Relaxed surfaces of Sr3Bi2O (Pbam)

Miller indices refer to the conventional cell with roughly a = 12.1 Å, b = 12.3 Å, c = 4.8 Å. A slab's termination, or an adsorbate's site, needn't be the most stable one. Unless it was free, the lattice is the bulk crystal's, which may come from another functional.

A (010) slab with H added as an adsorbate (16 Bi, 1 H, 8 O and 24 Sr atoms), relaxed in r2SCAN with the first 24 atoms held:
49
Lattice="9.7776 0 0 0 12.1226 0 0 0 27.5714" pbc="T T F"
Sr 0 9.293 6.619
Sr 4.889 9.293 6.619
O 2.444 8.796 6.919
O 7.333 8.796 6.919
Sr 2.444 6.548 7.636
Sr 7.333 6.548 7.636
Bi 0 0.244 7.994
Bi 4.889 0.244 7.994
Bi 0 4.53 8.715
Bi 4.889 4.53 8.715
Sr 2.444 10.081 9.17
Sr 7.333 10.081 9.17
Sr 2.444 2.158 9.573
Sr 7.333 2.158 9.573
Bi 0 7.513 9.78
Bi 4.889 7.513 9.78
Bi 0 11.852 11.002
Bi 4.889 11.852 11.002
Sr 2.444 5.585 11.53
Sr 7.333 5.585 11.53
O 2.444 3.252 11.686
O 7.333 3.252 11.686
Sr 0 2.885 12.251
Sr 4.889 2.885 12.251
Sr 4.889 8.94 12.789
Sr 0 8.961 12.856
O 2.514 9.311 13.396
O 7.264 9.311 13.396
Sr 2.456 11.647 13.633
Sr 7.323 11.647 13.631
Bi 0.001 5.792 14.068
Bi 4.889 5.794 14.102
Bi 4.891 1.417 15.325
Bi 0 1.453 15.25
Sr 2.502 8.237 15.509
Sr 7.275 8.238 15.509
Sr 2.423 3.913 15.964
Sr 7.356 3.914 15.964
Bi 0 10.561 16.068
Bi 4.887 10.718 16.62
Bi 0 6.318 17.043
Bi 4.889 6.228 17.099
Sr 2.146 0.453 17.714
Sr 7.63 0.453 17.712
O 2.454 2.765 18.139
O 7.323 2.765 18.139
Sr 4.888 3.089 18.437
Sr -0.001 3.2 18.645
H 9.776 0.845 19.033

A (010) slab (16 Bi, 8 O and 24 Sr atoms), relaxed in r2SCAN with the first 24 atoms held:
48
Lattice="9.7776 0 0 0 12.1226 0 0 0 27.5714" pbc="T T F"
Sr 0 9.293 6.619
Sr 4.889 9.293 6.619
O 2.444 8.796 6.919
O 7.333 8.796 6.919
Sr 2.444 6.548 7.636
Sr 7.333 6.548 7.636
Bi 0 0.244 7.994
Bi 4.889 0.244 7.994
Bi 0 4.53 8.715
Bi 4.889 4.53 8.715
Sr 2.444 10.081 9.17
Sr 7.333 10.081 9.17
Sr 2.444 2.158 9.573
Sr 7.333 2.158 9.573
Bi 0 7.513 9.78
Bi 4.889 7.513 9.78
Bi 0 11.852 11.002
Bi 4.889 11.852 11.002
Sr 2.444 5.585 11.53
Sr 7.333 5.585 11.53
O 2.444 3.252 11.686
O 7.333 3.252 11.686
Sr 0 2.885 12.251
Sr 4.889 2.885 12.251
Sr 0 8.947 12.822
Sr 4.889 8.949 12.821
O 2.44 9.315 13.388
O 7.337 9.316 13.389
Sr 2.444 11.647 13.548
Sr 7.334 11.648 13.545
Bi 0.001 5.792 14.072
Bi 4.888 5.794 14.072
Bi 0.001 1.454 15.296
Bi 4.888 1.458 15.295
Sr 2.444 8.221 15.5
Sr 7.333 8.224 15.501
Sr 2.444 4.021 15.899
Sr 7.333 4.02 15.9
Bi 4.885 10.595 16.348
Bi 0.003 10.592 16.364
Bi 4.891 6.307 17.08
Bi 9.776 6.308 17.08
Sr 2.447 0.489 17.445
Sr 7.331 0.485 17.437
O 2.445 2.737 18.157
O 7.333 2.729 18.158
Sr 0 3.232 18.455
Sr 4.889 3.236 18.457
